Relaxed crystal structures

Si (Ia-3), relaxed in r2SCAN:
{"group": "Ia-3", "cell": {"a": 6.645}, "sites": [["Si", "16c", 0.1006, 0.1006, 0.1006]]}

Si (I4/mmm), relaxed in r2SCAN:
{"group": "I4/mmm", "cell": {"a": 6.648, "c": 3.848}, "sites": [["Si", "8h", 0.1788, 0.1788, 0]]}

Si (P2/m), relaxed in r2SCAN:
{"group": "P2/m", "cell": {"a": 7.54, "b": 3.88, "c": 6.56, "beta": 111.13}, "sites": [["Si", "2m", 0.1527, 0, 0.141], ["Si", "2m", 0.3349, 0, 0.9158], ["Si", "2n", 0.876, 0.5, 0.6716], ["Si", "2n", 0.205, 0.5, 0.7124]]}

Si (P2/m), relaxed in PBEsol:
{"group": "P2/m", "cell": {"a": 7.545, "b": 3.877, "c": 6.531, "beta": 110.91}, "sites": [["Si", "2m", 0.1521, 0, 0.1397], ["Si", "2m", 0.3354, 0, 0.9148], ["Si", "2n", 0.8779, 0.5, 0.6733], ["Si", "2n", 0.2052, 0.5, 0.7122]]}

Si (C2/m), relaxed in r2SCAN:
{"group": "C2/m", "cell": {"a": 10.714, "b": 3.847, "c": 6.529, "beta": 106.2}, "sites": [["Si", "4i", 0.7621, 0, 0.1098], ["Si", "4i", 0.0167, 0, 0.6845], ["Si", "4i", 0.5608, 0, 0.1839]]}

Si (I4/mcm), relaxed in r2SCAN:
{"group": "I4/mcm", "cell": {"a": 7.546, "c": 6.35}, "sites": [["Si", "16l", 0.1473, 0.6473, 0.1864]]}

Si (Im-3m), relaxed in r2SCAN:
{"group": "Im-3m", "cell": {"a": 6.696}, "sites": [["Si", "12d", 0.25, 0, 0.5]]}
